Crystal record: BaCa3Ni6Cu2 (R3m)

BaCa3Ni6Cu2 was modelled from Ca2Pt3Cu (R-3m; itself a constructed crystal) by replacing 25% of the Ca by Ba in an ordered pattern, then replacing Pt by Ni.

r2SCAN: meta-GGA DFT, gave the structure
HSE06: hybrid DFT, relaxed for itself
PBEsol: plane-wave DFT, relaxed for itself
MACE-MPA-0: machine-learned potential, relaxed for itself

Computing times, on virtual CPUs of a shared AMD EPYC server
Method | k-points | One run
r2SCAN | 6×6×6 | 2 min on 1 CPU
PBEsol | 6×6×6 | 82 s on 1 CPU
r2SCAN+rVV10 | 6×6×6 | 97 s on 1 CPU
HSE06 | 6×6×6 | 4.8 min on 8 CPUs
MACE-MPA-0 | n/a | under 1 s on 1 CPU
One run is the wall time to compute the 12-atom cell from scratch, at fixed geometry with those k-points, plus any analysis of its bands, orbitals and charges, which differs between methods.

The properties listed below are for a state with no moment on Ni. HSE06 tends to make a metal's bands too wide and its moments too large, so a GGA is often nearer to measurement. The density of states is a broadened average over interpolated bands, and can be 20% or more from the value at the Fermi level itself.

data_BaCa3Ni6Cu2
_symmetry_space_group_name_H-M 'R3m'
_symmetry_Int_Tables_number 160
_cell_length_a 5.172
_cell_length_b 5.172
_cell_length_c 25.029
_cell_angle_alpha 90
_cell_angle_beta 90
_cell_angle_gamma 120
loop_
_atom_site_label
_atom_site_fract_x
_atom_site_fract_y
_atom_site_fract_z
Ba1 0 0 0.1882
Ca1 0 0 0.6877
Ca2 0 0 0.3138
Ca3 0 0 0.8102
Cu1 0 0 0.0005
Cu2 0 0 0.4982
Ni1 0.1696 0.3392 0.081
Ni2 0.0041 0.502 0.2528

At 0 K, MACE-MPA-0 finds no imaginary vibration in a supercell of 48 atoms.

Property | r2SCAN | HSE06 | PBEsol | MACE-MPA-0
Formation energy (eV/atom) | −0.019 | 0.004 | −0.081 | −0.079
Volume per atom (Å³) | 16.11 | 16.45 | 15.67 | 16.79
Bulk modulus (GPa) | n/a | n/a | n/a | 73
Density of states within 0.4 eV of E_F (states/eV per atom) | 0.63 | 0.40 | 0.66 | n/a

It has no band gap in r2SCAN. It has none in HSE06 either.